Relaxed surfaces of Co12Ni9Te4 (P4mm)

Miller indices refer to the conventional cell with roughly a = 5.1 Å, c = 13.1 Å. A slab's termination, or an adsorbate's site, needn't be the most stable one. Unless it was free, the lattice is the bulk crystal's, which may come from another functional.

A (001) slab with H added as an adsorbate (Co12HNi9Te4, net moment 24.6 μB), relaxed in RPBE with the first 18 atoms held:
26
Lattice="5.1462 0 0 0 5.1462 0 0 0 25.1081" pbc="T T F"
Te 0 0 5.883
Te 2.573 2.573 5.883
Ni 1.287 1.287 7.674
Ni 3.86 1.287 7.674
Ni 1.287 3.86 7.674
Ni 3.86 3.86 7.674
Co 0 0 9.423
Co 2.573 0 9.427
Co 0 2.573 9.427
Co 2.573 2.573 9.425
Co 1.287 1.287 11.142
Co 3.859 1.287 11.142
Co 1.287 3.859 11.142
Co 3.859 3.859 11.142
Co 0 0 12.849
Co 2.573 0 12.852
Co 0 2.573 12.852
Co 2.573 2.573 12.875
Ni 1.283 1.283 14.649
Ni 3.863 1.283 14.649
H 2.573 2.573 14.628
Ni 1.283 3.863 14.649
Ni 3.863 3.863 14.649
Ni 0 0 16.444
Te 2.573 0 16.606
Te 0 2.573 16.606

A (001) slab with H added as an adsorbate (Co12HNi9Te4, net moment 24.8 μB), relaxed in RPBE with the first 19 atoms held:
26
Lattice="5.1462 0 0 0 5.1462 0 0 0 25.1081" pbc="T T F"
Te 2.573 0 6.087
Te 0 2.573 6.087
Ni 0 0 6.217
Ni 1.297 1.297 8.007
Ni 3.849 1.297 8.007
Ni 1.297 3.849 8.007
Ni 3.849 3.849 8.007
Co 2.573 2.573 9.733
Co 0 0 9.759
Co 2.573 0 9.756
Co 0 2.573 9.756
Co 1.287 1.287 11.466
Co 3.859 1.287 11.466
Co 1.287 3.859 11.466
Co 3.859 3.859 11.466
Co 0 0 13.185
Co 2.573 0 13.181
Co 0 2.573 13.181
Co 2.573 2.573 13.183
H 0 2.573 14.943
Ni 1.299 1.276 14.988
Ni 3.848 1.276 14.988
Ni 1.299 3.87 14.988
Ni 3.848 3.87 14.988
Te 0 0 16.801
Te 2.573 2.573 16.804

A (001) slab with O added as an adsorbate (Co12Ni9OTe4, net moment 25.7 μB), relaxed in RPBE with the first 18 atoms held:
26
Lattice="5.1462 0 0 0 5.1462 0 0 0 25.1081" pbc="T T F"
Te 0 0 5.883
Te 2.573 2.573 5.883
Ni 1.287 1.287 7.674
Ni 3.86 1.287 7.674
Ni 1.287 3.86 7.674
Ni 3.86 3.86 7.674
Co 0 0 9.423
Co 2.573 0 9.427
Co 0 2.573 9.427
Co 2.573 2.573 9.425
Co 1.287 1.287 11.142
Co 3.859 1.287 11.142
Co 1.287 3.859 11.142
Co 3.859 3.859 11.142
Co 0 0 12.849
Co 2.573 0 12.852
Co 0 2.573 12.852
Co 2.573 2.573 12.875
Ni 1.221 1.221 14.722
Ni 3.925 1.221 14.722
Ni 1.221 3.925 14.722
Ni 3.925 3.925 14.722
O 2.573 2.573 14.781
Ni 0 0 16.566
Te 2.573 0 16.919
Te 0 2.573 16.919

A (001) slab with O added as an adsorbate (Co12Ni9OTe4, net moment 24.6 μB), relaxed in RPBE with the first 19 atoms held:
26
Lattice="5.1462 0 0 0 5.1462 0 0 0 25.1081" pbc="T T F"
Te 2.573 0 6.087
Te 0 2.573 6.087
Ni 0 0 6.217
Ni 1.297 1.297 8.007
Ni 3.849 1.297 8.007
Ni 1.297 3.849 8.007
Ni 3.849 3.849 8.007
Co 2.573 2.573 9.733
Co 0 0 9.759
Co 2.573 0 9.756
Co 0 2.573 9.756
Co 1.287 1.287 11.466
Co 3.859 1.287 11.466
Co 1.287 3.859 11.466
Co 3.859 3.859 11.466
Co 0 0 13.185
Co 2.573 0 13.181
Co 0 2.573 13.181
Co 2.573 2.573 13.183
Ni 1.363 1.21 15.067
Ni 3.783 1.21 15.067
O 0 2.573 15.075
Ni 1.363 3.936 15.067
Ni 3.783 3.936 15.067
Te 0 0 16.964
Te 2.573 2.573 16.961

A (001) slab (Co12Ni9Te4, net moment 24.9 μB), relaxed in RPBE with the first 18 atoms held:
25
Lattice="5.1462 0 0 0 5.1462 0 0 0 25.1081" pbc="T T F"
Te 0 0 5.883
Te 2.573 2.573 5.883
Ni 1.287 1.287 7.674
Ni 3.86 1.287 7.674
Ni 1.287 3.86 7.674
Ni 3.86 3.86 7.674
Co 0 0 9.423
Co 2.573 0 9.427
Co 0 2.573 9.427
Co 2.573 2.573 9.425
Co 1.287 1.287 11.142
Co 3.859 1.287 11.142
Co 1.287 3.859 11.142
Co 3.859 3.859 11.142
Co 0 0 12.849
Co 2.573 0 12.852
Co 0 2.573 12.852
Co 2.573 2.573 12.875
Ni 1.298 1.298 14.599
Ni 3.849 1.298 14.599
Ni 1.298 3.849 14.599
Ni 3.849 3.849 14.599
Ni 0 0 16.389
Te 2.573 0 16.519
Te 0 2.573 16.519
